Relaxed structures from a DFT study of these cases:
- a 2-atom Au cluster on α-cristobalite SiO2(101) with 4.9 F per nm²
- a single Au adatom on α-cristobalite SiO2(101) with 4.9 F per nm²
- a 3-atom Au cluster on α-cristobalite SiO2(101) with 4.9 F per nm²
- a 4-atom Au cluster on α-cristobalite SiO2(101) with 4.9 F per nm²
- a 5-atom Au cluster on α-cristobalite SiO2(101) with 4.9 F per nm²
- a 6-atom Au cluster on α-cristobalite SiO2(101) with 4.9 F per nm²

They can include metastable forms and reference structures, such as a clean host or a free molecule. Learned potentials proposed many of the starting structures, and made any amorphous part.

A slab (Au4F8H8O56Si32), relaxed in r2SCAN+rVV10 with the first 40 atoms held:
108
Lattice="12.8567 0 0 -2.0524 12.6918 0 0 0 26.7" pbc="T T F"
H 7.08 2.814 2
H 3.353 5.987 2
H -0.375 9.16 2
H 8.755 12.333 2
H 1.73 0.184 2.474
H 10.859 3.357 2.474
H 7.132 6.53 2.474
H 3.405 9.703 2.474
O 5.86 1.102 3.332
O 2.133 4.275 3.332
O 11.262 7.448 3.332
O 7.535 10.621 3.332
Si 6.589 2.542 3.355
Si 2.862 5.715 3.355
Si -0.866 8.888 3.355
Si 8.264 12.061 3.355
Si 2.254 0.294 3.843
O 9.267 0.518 3.774
Si 11.383 3.467 3.843
O 5.539 3.691 3.774
Si 7.656 6.64 3.843
O 1.812 6.864 3.774
Si 3.929 9.813 3.843
O 10.941 10.037 3.774
O 0 2.816 3.898
O 9.129 5.989 3.898
O 5.402 9.162 3.898
O 1.675 12.335 3.898
Si 5.232 0.017 4.345
O 2.383 1.84 4.29
Si 1.505 3.19 4.345
O 11.512 5.013 4.29
Si 10.634 6.363 4.345
O 7.785 8.186 4.29
Si 6.907 9.536 4.345
O 4.058 11.359 4.29
O 7.806 2.578 4.414
O 4.078 5.75 4.414
O 0.351 8.923 4.414
O 9.48 12.096 4.414
Si 9.104 1.719 4.844
Si 5.376 4.892 4.846
Si 1.649 8.065 4.846
Si 10.779 11.237 4.847
O 10.407 2.672 4.867
O 6.68 5.847 4.865
O 2.953 9.02 4.865
O -0.773 12.191 4.865
O 5.261 0.649 5.832
O 1.541 3.829 5.829
O 10.664 6.997 5.831
O 6.94 10.162 5.834
O 8.904 1.121 6.333
O 5.175 4.298 6.331
O 1.447 7.471 6.33
O 10.575 10.647 6.332
Si 4.711 0.372 7.321
O 0.261 2.087 7.274
Si 0.981 3.534 7.314
O 9.347 5.288 7.295
Si 10.103 6.718 7.318
O 5.64 8.456 7.326
Si 6.394 9.883 7.325
O 1.942 11.617 7.328
O 3.663 1.521 7.74
O -0.075 4.677 7.734
O 9.058 7.872 7.734
O 5.351 11.05 7.729
Si 9.539 1.3 7.808
Si 5.778 4.451 7.824
Si 2.052 7.613 7.823
Si -1.662 10.79 7.821
O 11.003 0.64 7.883
O 7.247 3.787 7.898
O 3.526 6.957 7.888
O -0.187 10.138 7.87
O 9.654 2.852 8.215
O 5.927 6.004 8.239
O 2.2 9.164 8.249
O -1.521 12.341 8.243
Si 12.52 0.998 8.304
Si 8.754 4.181 8.3
Si 5.031 7.337 8.313
Si 1.315 10.505 8.311
O 5.94 0.427 8.37
O 2.189 3.572 8.383
O 11.314 6.734 8.382
O 7.606 9.93 8.387
O 8.544 0.506 8.83
Si 3.494 2.729 8.801
O 4.792 3.678 8.833
Si -0.237 5.886 8.795
O 1.065 6.831 8.824
Si 8.908 9.077 8.803
O 10.228 9.991 8.825
Si 5.17 12.249 8.785
F -0.241 1.618 9.741
F 8.799 4.767 9.759
F 5.063 7.904 9.777
F 1.344 11.074 9.775
F 3.297 2.141 10.237
F -0.441 5.305 10.234
F 8.697 8.471 10.234
F 4.976 11.683 10.231
Au 9.745 0.579 10.902
Au 9.126 11.177 11.774
Au 10.051 3.005 12.009
Au 11.318 0.875 12.89

A slab (Au4F8H8O56Si32), relaxed in PBEsol with the first 40 atoms held:
108
Lattice="12.8567 0 0 -2.0524 12.6918 0 0 0 26.7" pbc="T T F"
H 7.08 2.814 2
H 3.353 5.987 2
H -0.375 9.16 2
H 8.755 12.333 2
H 1.73 0.184 2.474
H 10.859 3.357 2.474
H 7.132 6.53 2.474
H 3.405 9.703 2.474
O 5.86 1.102 3.332
O 2.133 4.275 3.332
O 11.262 7.448 3.332
O 7.535 10.621 3.332
Si 6.589 2.542 3.355
Si 2.862 5.715 3.355
Si -0.866 8.888 3.355
Si 8.264 12.061 3.355
Si 2.254 0.294 3.843
O 9.267 0.518 3.774
Si 11.383 3.467 3.843
O 5.539 3.691 3.774
Si 7.656 6.64 3.843
O 1.812 6.864 3.774
Si 3.929 9.813 3.843
O 10.941 10.037 3.774
O 0 2.816 3.898
O 9.129 5.989 3.898
O 5.402 9.162 3.898
O 1.675 12.335 3.898
Si 5.232 0.017 4.345
O 2.383 1.84 4.29
Si 1.505 3.19 4.345
O 11.512 5.013 4.29
Si 10.634 6.363 4.345
O 7.785 8.186 4.29
Si 6.907 9.536 4.345
O 4.058 11.359 4.29
O 7.806 2.578 4.414
O 4.078 5.75 4.414
O 0.351 8.923 4.414
O 9.48 12.096 4.414
Si 9.107 1.718 4.86
O 10.415 2.675 4.882
Si 5.379 4.891 4.859
O 6.686 5.848 4.882
Si 1.652 8.064 4.858
O 2.959 9.021 4.882
Si 10.781 11.237 4.859
O -0.768 12.194 4.883
O 5.258 0.638 5.846
O 1.539 3.817 5.844
O 10.668 6.983 5.846
O 6.933 10.156 5.847
O 8.913 1.137 6.359
O 5.173 4.304 6.354
O 1.443 7.474 6.352
O 10.574 10.658 6.359
Si 4.703 0.367 7.344
O 0.24 2.095 7.327
Si 0.98 3.541 7.338
O 9.349 5.28 7.349
Si 10.103 6.716 7.341
O 5.625 8.448 7.349
Si 6.377 9.884 7.346
O 1.902 11.621 7.355
O 3.652 1.532 7.748
O -0.079 4.695 7.748
O 9.06 7.888 7.735
O 5.325 11.048 7.749
O 10.98 0.622 7.95
Si 9.503 1.291 7.868
O 7.245 3.778 7.934
Si 5.777 4.455 7.856
O 3.519 6.945 7.927
Si 2.05 7.622 7.853
O -0.205 10.123 7.93
Si -1.676 10.795 7.861
Si 12.495 0.995 8.344
O 9.663 2.845 8.294
O 5.935 6.008 8.29
O 2.207 9.175 8.289
O -1.519 12.35 8.303
O 5.914 0.418 8.416
O 2.182 3.585 8.421
Si 8.75 4.175 8.368
O 11.312 6.758 8.419
Si 5.025 7.34 8.361
O 7.587 9.93 8.421
Si 1.303 10.51 8.364
Si 3.493 2.729 8.83
Si -0.238 5.897 8.826
Si 8.893 9.072 8.834
Si 5.164 12.245 8.831
O 8.516 0.504 8.87
O 4.79 3.686 8.877
O 1.066 6.846 8.872
O 10.205 10.012 8.881
F 12.582 1.62 9.813
F 8.786 4.769 9.831
F 5.053 7.906 9.835
F 1.335 11.074 9.839
F 3.279 2.135 10.273
F -0.445 5.3 10.268
F 8.693 8.422 10.257
F 4.931 11.643 10.268
Au 10.752 1.034 11.506
Au 8.769 11.108 11.908
Au 8.692 2.487 12.305
Au 6.749 12.586 12.726

A slab (Au4F8H8O56Si32), relaxed in rev-vdW-DF2 with the first 40 atoms held:
108
Lattice="12.8567 0 0 -2.0524 12.6918 0 0 0 26.7" pbc="T T F"
H 7.08 2.814 2
H 3.353 5.987 2
H -0.375 9.16 2
H 8.755 12.333 2
H 1.73 0.184 2.474
H 10.859 3.357 2.474
H 7.132 6.53 2.474
H 3.405 9.703 2.474
O 5.86 1.102 3.332
O 2.133 4.275 3.332
O 11.262 7.448 3.332
O 7.535 10.621 3.332
Si 6.589 2.542 3.355
Si 2.862 5.715 3.355
Si -0.866 8.888 3.355
Si 8.264 12.061 3.355
Si 2.254 0.294 3.843
O 9.267 0.518 3.774
Si 11.383 3.467 3.843
O 5.539 3.691 3.774
Si 7.656 6.64 3.843
O 1.812 6.864 3.774
Si 3.929 9.813 3.843
O 10.941 10.037 3.774
O 0 2.816 3.898
O 9.129 5.989 3.898
O 5.402 9.162 3.898
O 1.675 12.335 3.898
Si 5.232 0.017 4.345
O 2.383 1.84 4.29
Si 1.505 3.19 4.345
O 11.512 5.013 4.29
Si 10.634 6.363 4.345
O 7.785 8.186 4.29
Si 6.907 9.536 4.345
O 4.058 11.359 4.29
O 7.806 2.578 4.414
O 4.078 5.75 4.414
O 0.351 8.923 4.414
O 9.48 12.096 4.414
Si 9.106 1.715 4.866
O 10.417 2.674 4.892
Si 5.377 4.888 4.865
O 6.688 5.847 4.892
Si 1.65 8.061 4.864
O 2.961 9.02 4.892
Si 10.779 11.234 4.865
O -0.766 12.193 4.893
O 5.256 0.65 5.846
O 1.54 3.832 5.842
O 10.669 6.998 5.844
O 6.936 10.167 5.847
O 8.902 1.119 6.362
O 5.162 4.286 6.358
O 1.432 7.457 6.355
O 10.56 10.639 6.36
Si 4.682 0.366 7.337
O 0.232 2.079 7.287
Si 0.96 3.537 7.328
O 9.342 5.26 7.303
Si 10.082 6.71 7.33
O 5.615 8.433 7.321
Si 6.358 9.881 7.337
O 1.894 11.606 7.329
O 3.617 1.522 7.743
O -0.115 4.681 7.739
O 9.022 7.871 7.729
O 5.291 11.039 7.733
Si 9.499 1.267 7.873
O 7.242 3.749 7.937
Si 5.772 4.432 7.863
O 3.514 6.915 7.931
Si 2.042 7.598 7.859
O -0.21 10.092 7.928
Si -1.683 10.771 7.864
O 10.978 0.593 7.95
Si 12.5 0.983 8.324
O 9.668 2.828 8.296
Si 8.754 4.163 8.345
O 5.94 5.992 8.287
Si 5.025 7.325 8.348
O 2.211 9.157 8.289
Si 1.302 10.494 8.35
O -1.514 12.331 8.299
O 5.887 0.42 8.423
O 2.154 3.582 8.427
O 11.281 6.748 8.427
O 7.559 9.927 8.428
Si 3.465 2.719 8.835
Si -0.267 5.881 8.829
Si 8.865 9.058 8.835
Si 5.137 12.235 8.826
O 8.503 0.481 8.873
O 4.774 3.667 8.882
O 1.046 6.825 8.876
O 10.187 9.992 8.882
F -0.262 1.635 9.783
F 8.807 4.799 9.797
F 5.063 7.917 9.817
F 1.339 11.082 9.822
F 3.25 2.111 10.277
F -0.477 5.267 10.27
F 8.66 8.407 10.261
F 4.899 11.608 10.258
Au 10.605 1.245 11.544
Au 8.764 11.287 11.932
Au 8.381 2.576 12.214
Au 6.599 12.658 12.693

A slab (Au4F8H8O56Si32), relaxed in PBEsol with the first 40 atoms held:
108
Lattice="12.8567 0 0 -2.0524 12.6918 0 0 0 26.7" pbc="T T F"
H 7.08 2.814 2
H 3.353 5.987 2
H -0.375 9.16 2
H 8.755 12.333 2
H 1.73 0.184 2.474
H 10.859 3.357 2.474
H 7.132 6.53 2.474
H 3.405 9.703 2.474
O 5.86 1.102 3.332
O 2.133 4.275 3.332
O 11.262 7.448 3.332
O 7.535 10.621 3.332
Si 6.589 2.542 3.355
Si 2.862 5.715 3.355
Si -0.866 8.888 3.355
Si 8.264 12.061 3.355
Si 2.254 0.294 3.843
O 9.267 0.518 3.774
Si 11.383 3.467 3.843
O 5.539 3.691 3.774
Si 7.656 6.64 3.843
O 1.812 6.864 3.774
Si 3.929 9.813 3.843
O 10.941 10.037 3.774
O 0 2.816 3.898
O 9.129 5.989 3.898
O 5.402 9.162 3.898
O 1.675 12.335 3.898
Si 5.232 0.017 4.345
O 2.383 1.84 4.29
Si 1.505 3.19 4.345
O 11.512 5.013 4.29
Si 10.634 6.363 4.345
O 7.785 8.186 4.29
Si 6.907 9.536 4.345
O 4.058 11.359 4.29
O 7.806 2.578 4.414
O 4.078 5.75 4.414
O 0.351 8.923 4.414
O 9.48 12.096 4.414
Si 9.107 1.719 4.86
O 10.417 2.673 4.882
Si 5.377 4.89 4.862
O 6.686 5.845 4.883
Si 1.652 8.063 4.859
O 2.959 9.021 4.882
Si 10.781 11.236 4.857
O -0.77 12.196 4.884
O 5.261 0.643 5.843
O 1.534 3.811 5.846
O 10.677 7 5.839
O 6.936 10.16 5.845
O 8.911 1.142 6.36
O 5.157 4.313 6.364
O 1.449 7.472 6.355
O 10.576 10.65 6.354
Si 4.736 0.347 7.346
O 9.474 5.212 7.313
Si 10.147 6.683 7.339
O 5.673 8.415 7.337
Si 6.398 9.866 7.347
O 1.923 11.609 7.348
O 0.335 2.088 7.424
Si 1.041 3.548 7.363
O 3.684 1.505 7.778
O 7.312 3.818 7.811
Si 5.829 4.45 7.839
O -0.029 4.679 7.794
Si 2.078 7.618 7.847
O 9.066 7.808 7.775
Si -1.658 10.759 7.849
O 5.33 10.998 7.782
O 11.02 0.625 7.901
Si 9.524 1.263 7.862
O 3.546 6.939 7.902
O -0.182 10.097 7.898
O 9.67 2.802 8.344
O 5.945 5.989 8.319
O 2.236 9.169 8.287
Si 1.319 10.495 8.35
O -1.505 12.308 8.32
O 5.961 0.389 8.397
Si 12.523 0.96 8.352
O 2.293 3.637 8.387
Si 8.798 4.162 8.352
O 11.37 6.77 8.401
Si 5.047 7.329 8.356
O 7.628 9.907 8.4
Si 3.547 2.72 8.835
Si -0.199 5.905 8.845
Si 8.914 9.03 8.831
O 8.597 0.405 8.857
O 4.896 3.623 8.893
O 1.113 6.843 8.886
O 10.232 9.965 8.867
Si 5.196 12.215 8.855
F 8.837 4.843 9.773
F 5.055 7.913 9.822
F 1.323 11.059 9.824
F 12.54 1.51 9.864
F 3.272 2.171 10.285
F -0.422 5.331 10.294
F 8.697 8.468 10.284
F 4.964 11.616 10.289
Au 6.54 2.7 10.738
Au 11.013 1.344 11.726
Au 8.441 1.839 12.091
Au 9.967 0.859 13.983

A slab (Au4F8H8O56Si32), relaxed in rev-vdW-DF2 with the first 40 atoms held:
108
Lattice="12.8567 0 0 -2.0524 12.6918 0 0 0 26.7" pbc="T T F"
H 7.08 2.814 2
H 3.353 5.987 2
H -0.375 9.16 2
H 8.755 12.333 2
H 1.73 0.184 2.474
H 10.859 3.357 2.474
H 7.132 6.53 2.474
H 3.405 9.703 2.474
O 5.86 1.102 3.332
O 2.133 4.275 3.332
O 11.262 7.448 3.332
O 7.535 10.621 3.332
Si 6.589 2.542 3.355
Si 2.862 5.715 3.355
Si -0.866 8.888 3.355
Si 8.264 12.061 3.355
Si 2.254 0.294 3.843
O 9.267 0.518 3.774
Si 11.383 3.467 3.843
O 5.539 3.691 3.774
Si 7.656 6.64 3.843
O 1.812 6.864 3.774
Si 3.929 9.813 3.843
O 10.941 10.037 3.774
O 0 2.816 3.898
O 9.129 5.989 3.898
O 5.402 9.162 3.898
O 1.675 12.335 3.898
Si 5.232 0.017 4.345
O 2.383 1.84 4.29
Si 1.505 3.19 4.345
O 11.512 5.013 4.29
Si 10.634 6.363 4.345
O 7.785 8.186 4.29
Si 6.907 9.536 4.345
O 4.058 11.359 4.29
O 7.806 2.578 4.414
O 4.078 5.75 4.414
O 0.351 8.923 4.414
O 9.48 12.096 4.414
Si 9.105 1.716 4.866
O 10.419 2.672 4.892
Si 5.376 4.887 4.868
O 6.689 5.845 4.893
Si 1.65 8.06 4.865
O 2.961 9.02 4.892
Si 10.779 11.234 4.863
O -0.768 12.195 4.894
O 5.261 0.651 5.845
O 1.537 3.834 5.84
O 10.668 7.004 5.843
O 6.942 10.172 5.844
O 8.899 1.123 6.362
O 5.153 4.293 6.365
O 1.436 7.455 6.357
O 10.564 10.632 6.356
Si 4.711 0.343 7.341
O 0.297 2.07 7.336
Si 1.001 3.541 7.341
O 9.44 5.204 7.302
Si 10.118 6.681 7.337
O 5.668 8.392 7.296
Si 6.376 9.857 7.334
O 1.91 11.591 7.315
O 3.645 1.493 7.77
O -0.084 4.664 7.774
O 9.03 7.806 7.772
O 5.288 10.979 7.758
O 11.008 0.587 7.905
Si 9.511 1.235 7.867
O 7.289 3.768 7.858
Si 5.808 4.424 7.853
O 3.541 6.912 7.902
Si 2.068 7.591 7.853
O -0.192 10.071 7.906
Si -1.667 10.743 7.854
Si 12.521 0.955 8.315
O 9.668 2.78 8.347
Si 8.789 4.14 8.348
O 5.954 5.972 8.315
Si 5.051 7.312 8.335
O 2.232 9.149 8.288
Si 1.317 10.481 8.337
O -1.498 12.303 8.304
O 5.927 0.379 8.411
O 2.229 3.61 8.399
O 11.335 6.76 8.413
O 7.589 9.904 8.414
Si 3.502 2.708 8.837
Si -0.232 5.883 8.843
Si 8.883 9.027 8.839
Si 5.162 12.188 8.847
O 8.566 0.384 8.857
O 4.841 3.625 8.893
O 1.092 6.811 8.884
O 10.205 9.964 8.872
F 12.568 1.562 9.808
F 8.83 4.818 9.778
F 5.071 7.933 9.793
F 1.334 11.075 9.807
F 3.234 2.136 10.285
F -0.456 5.29 10.291
F 8.668 8.452 10.293
F 4.937 11.567 10.28
Au 6.515 2.631 11.013
Au 11.043 0.95 11.693
Au 8.45 1.482 12.133
Au 7.83 12.578 13.718

A slab (Au5F8H8O56Si32, net moment 1 μB), relaxed in r2SCAN+rVV10 with the first 40 atoms held:
109
Lattice="12.8567 0 0 -2.0524 12.6918 0 0 0 26.7" pbc="T T F"
H 7.08 2.814 2
H 3.353 5.987 2
H -0.375 9.16 2
H 8.755 12.333 2
H 1.73 0.184 2.474
H 10.859 3.357 2.474
H 7.132 6.53 2.474
H 3.405 9.703 2.474
O 5.86 1.102 3.332
O 2.133 4.275 3.332
O 11.262 7.448 3.332
O 7.535 10.621 3.332
Si 6.589 2.542 3.355
Si 2.862 5.715 3.355
Si -0.866 8.888 3.355
Si 8.264 12.061 3.355
Si 2.254 0.294 3.843
O 9.267 0.518 3.774
Si 11.383 3.467 3.843
O 5.539 3.691 3.774
Si 7.656 6.64 3.843
O 1.812 6.864 3.774
Si 3.929 9.813 3.843
O 10.941 10.037 3.774
O 0 2.816 3.898
O 9.129 5.989 3.898
O 5.402 9.162 3.898
O 1.675 12.335 3.898
Si 5.232 0.017 4.345
O 2.383 1.84 4.29
Si 1.505 3.19 4.345
O 11.512 5.013 4.29
Si 10.634 6.363 4.345
O 7.785 8.186 4.29
Si 6.907 9.536 4.345
O 4.058 11.359 4.29
O 7.806 2.578 4.414
O 4.078 5.75 4.414
O 0.351 8.923 4.414
O 9.48 12.096 4.414
Si 9.105 1.719 4.849
Si 5.377 4.892 4.846
Si 1.649 8.065 4.845
Si 10.778 11.237 4.845
O 10.409 2.673 4.865
O 6.68 5.847 4.865
O 2.953 9.02 4.866
O -0.775 12.192 4.866
O 5.255 0.644 5.835
O 1.534 3.816 5.836
O 10.672 7.006 5.828
O 6.934 10.161 5.835
O 8.917 1.132 6.339
O 5.171 4.301 6.331
O 1.445 7.469 6.329
O 10.569 10.634 6.325
O 9.348 5.267 7.235
Si 4.693 0.365 7.32
O 0.224 2.1 7.303
Si 0.962 3.537 7.317
Si 10.089 6.703 7.301
O 5.609 8.463 7.316
Si 6.369 9.89 7.322
O 1.887 11.627 7.308
O 3.654 1.529 7.734
O -0.083 4.693 7.726
O 9.044 7.858 7.721
O 5.332 11.055 7.726
Si 9.502 1.294 7.841
Si 5.771 4.463 7.825
Si 2.04 7.621 7.825
Si -1.685 10.779 7.817
O 10.974 0.638 7.945
O 7.236 3.796 7.9
O 3.509 6.958 7.908
O -0.214 10.121 7.893
O 9.636 2.852 8.246
O 5.92 6.017 8.234
O 2.188 9.175 8.24
O -1.536 12.335 8.226
Si 12.498 0.986 8.309
Si 8.749 4.192 8.282
Si 5.019 7.345 8.314
Si 1.293 10.509 8.304
O 5.899 0.39 8.389
O 2.16 3.564 8.398
O 11.285 6.723 8.386
O 7.58 9.912 8.387
O 8.516 0.499 8.832
Si 3.484 2.738 8.788
O 4.759 3.709 8.824
Si -0.253 5.896 8.791
O 1.04 6.851 8.825
Si 8.885 9.059 8.791
O 10.185 10.006 8.825
Si 5.163 12.249 8.803
F 8.816 4.874 9.695
F -0.237 1.549 9.779
F 5.061 7.911 9.779
F 1.332 11.086 9.767
F 3.282 2.143 10.235
F -0.437 5.302 10.231
F 8.686 8.466 10.226
F 4.96 11.629 10.229
Au 5.878 1.859 11.304
Au 8.414 2.174 11.609
Au 10.923 2.765 11.799
Au 6.669 4.146 12.347
Au 9.24 4.484 12.832

A slab (Au5F8H8O56Si32, net moment 1 μB), relaxed in r2SCAN+rVV10 with the first 40 atoms held:
109
Lattice="12.8567 0 0 -2.0524 12.6918 0 0 0 26.7" pbc="T T F"
H 7.08 2.814 2
H 3.353 5.987 2
H -0.375 9.16 2
H 8.755 12.333 2
H 1.73 0.184 2.474
H 10.859 3.357 2.474
H 7.132 6.53 2.474
H 3.405 9.703 2.474
O 5.86 1.102 3.332
O 2.133 4.275 3.332
O 11.262 7.448 3.332
O 7.535 10.621 3.332
Si 6.589 2.542 3.355
Si 2.862 5.715 3.355
Si -0.866 8.888 3.355
Si 8.264 12.061 3.355
Si 2.254 0.294 3.843
O 9.267 0.518 3.774
Si 11.383 3.467 3.843
O 5.539 3.691 3.774
Si 7.656 6.64 3.843
O 1.812 6.864 3.774
Si 3.929 9.813 3.843
O 10.941 10.037 3.774
O 0 2.816 3.898
O 9.129 5.989 3.898
O 5.402 9.162 3.898
O 1.675 12.335 3.898
Si 5.232 0.017 4.345
O 2.383 1.84 4.29
Si 1.505 3.19 4.345
O 11.512 5.013 4.29
Si 10.634 6.363 4.345
O 7.785 8.186 4.29
Si 6.907 9.536 4.345
O 4.058 11.359 4.29
O 7.806 2.578 4.414
O 4.078 5.75 4.414
O 0.351 8.923 4.414
O 9.48 12.096 4.414
Si 9.103 1.718 4.844
Si 1.649 8.066 4.844
Si 10.778 11.238 4.846
O 10.408 2.673 4.867
Si 5.377 4.891 4.851
O 6.681 5.847 4.864
O 2.953 9.019 4.867
O -0.774 12.192 4.866
O 5.266 0.644 5.832
O 1.528 3.817 5.835
O 10.669 7.003 5.829
O 6.939 10.171 5.831
O 8.895 1.117 6.325
O 5.19 4.31 6.344
O 1.444 7.475 6.332
O 10.571 10.643 6.33
Si 4.695 0.381 7.318
O 0.214 2.112 7.317
Si 0.971 3.539 7.322
O 9.359 5.279 7.277
Si 10.091 6.718 7.306
O 5.624 8.453 7.282
Si 6.367 9.889 7.313
O 1.886 11.643 7.315
O 3.657 1.549 7.705
O -0.07 4.706 7.73
O 9.045 7.871 7.72
O 5.326 11.049 7.725
Si 9.5 1.271 7.817
Si 5.778 4.465 7.847
Si 2.05 7.644 7.822
Si -1.687 10.795 7.825
O 10.968 0.607 7.894
O 7.255 3.816 7.939
O 3.514 6.98 7.909
O -0.216 10.135 7.901
O 9.655 2.828 8.216
O 2.19 9.196 8.236
O -1.54 12.349 8.241
Si 12.475 0.991 8.31
Si 8.779 4.172 8.296
O 5.913 6.022 8.256
Si 5.027 7.361 8.31
Si 1.291 10.528 8.311
O 5.903 0.406 8.387
O 2.178 3.571 8.388
O 11.295 6.748 8.384
O 7.572 9.915 8.388
O 8.51 0.508 8.83
Si 3.491 2.731 8.799
O 4.793 3.669 8.837
Si -0.248 5.914 8.78
O 1.043 6.88 8.83
Si 8.881 9.071 8.79
O 10.18 10.019 8.829
Si 5.158 12.251 8.794
F 8.917 4.761 9.75
F 5.094 8.008 9.743
F 12.511 1.561 9.774
F 1.33 11.092 9.776
F 3.283 2.079 10.208
F -0.434 5.341 10.233
F 8.684 8.466 10.224
F 4.958 11.657 10.228
Au 2.339 5.59 11.046
Au 4.858 5.625 11.604
Au 7.363 5.495 12.197
Au 3.197 3.873 12.851
Au 5.776 3.781 13.402

A slab (Au5F8H8O56Si32, net moment 1 μB), relaxed in r2SCAN+rVV10 with the first 40 atoms held:
109
Lattice="12.8567 0 0 -2.0524 12.6918 0 0 0 26.7" pbc="T T F"
H 7.08 2.814 2
H 3.353 5.987 2
H -0.375 9.16 2
H 8.755 12.333 2
H 1.73 0.184 2.474
H 10.859 3.357 2.474
H 7.132 6.53 2.474
H 3.405 9.703 2.474
O 5.86 1.102 3.332
O 2.133 4.275 3.332
O 11.262 7.448 3.332
O 7.535 10.621 3.332
Si 6.589 2.542 3.355
Si 2.862 5.715 3.355
Si -0.866 8.888 3.355
Si 8.264 12.061 3.355
Si 2.254 0.294 3.843
O 9.267 0.518 3.774
Si 11.383 3.467 3.843
O 5.539 3.691 3.774
Si 7.656 6.64 3.843
O 1.812 6.864 3.774
Si 3.929 9.813 3.843
O 10.941 10.037 3.774
O 0 2.816 3.898
O 9.129 5.989 3.898
O 5.402 9.162 3.898
O 1.675 12.335 3.898
Si 5.232 0.017 4.345
O 2.383 1.84 4.29
Si 1.505 3.19 4.345
O 11.512 5.013 4.29
Si 10.634 6.363 4.345
O 7.785 8.186 4.29
Si 6.907 9.536 4.345
O 4.058 11.359 4.29
O 7.806 2.578 4.414
O 4.078 5.75 4.414
O 0.351 8.923 4.414
O 9.48 12.096 4.414
Si 9.103 1.717 4.844
Si 5.378 4.892 4.849
Si 1.649 8.065 4.846
Si 10.778 11.238 4.845
O 10.407 2.673 4.867
O 6.681 5.847 4.865
O 2.953 9.02 4.866
O -0.775 12.193 4.866
O 5.259 0.642 5.835
O 1.529 3.818 5.835
O 10.663 6.993 5.834
O 6.945 10.177 5.829
O 8.894 1.114 6.324
O 5.195 4.305 6.341
O 1.441 7.474 6.331
O 10.575 10.643 6.33
O 5.613 8.45 7.242
Si 4.693 0.375 7.322
O 0.21 2.112 7.312
Si 0.966 3.541 7.321
O 9.349 5.28 7.301
Si 10.09 6.717 7.315
Si 6.36 9.883 7.304
O 1.881 11.64 7.321
O 3.657 1.544 7.721
O -0.072 4.706 7.734
O 9.045 7.873 7.722
O 5.319 11.043 7.718
Si 9.499 1.264 7.815
Si 5.777 4.474 7.843
Si 2.042 7.638 7.825
Si -1.686 10.798 7.825
O 10.969 0.603 7.892
O 3.506 6.968 7.9
O -0.219 10.133 7.91
O 7.248 3.818 7.958
O 9.652 2.822 8.215
O 5.91 6.034 8.238
O 2.193 9.193 8.231
O -1.536 12.354 8.238
Si 12.475 0.992 8.306
Si 8.776 4.164 8.309
Si 5.016 7.37 8.285
Si 1.291 10.52 8.317
O 5.904 0.402 8.388
O 2.171 3.568 8.391
O 11.288 6.745 8.395
O 7.556 9.902 8.389
O 8.511 0.498 8.827
Si 3.489 2.735 8.801
O 4.788 3.68 8.832
Si -0.247 5.916 8.787
O 1.03 6.886 8.825
Si 8.877 9.075 8.79
O 10.169 10.031 8.825
Si 5.158 12.242 8.791
F 5.077 8.049 9.699
F 12.513 1.569 9.769
F 8.916 4.725 9.779
F 1.335 11.083 9.783
F 3.285 2.111 10.225
F -0.453 5.319 10.232
F 8.694 8.475 10.228
F 4.96 11.646 10.225
Au 2.131 5.035 11.306
Au 4.676 5.333 11.556
Au 7.192 5.917 11.672
Au 2.96 7.261 12.454
Au 5.55 7.59 12.836
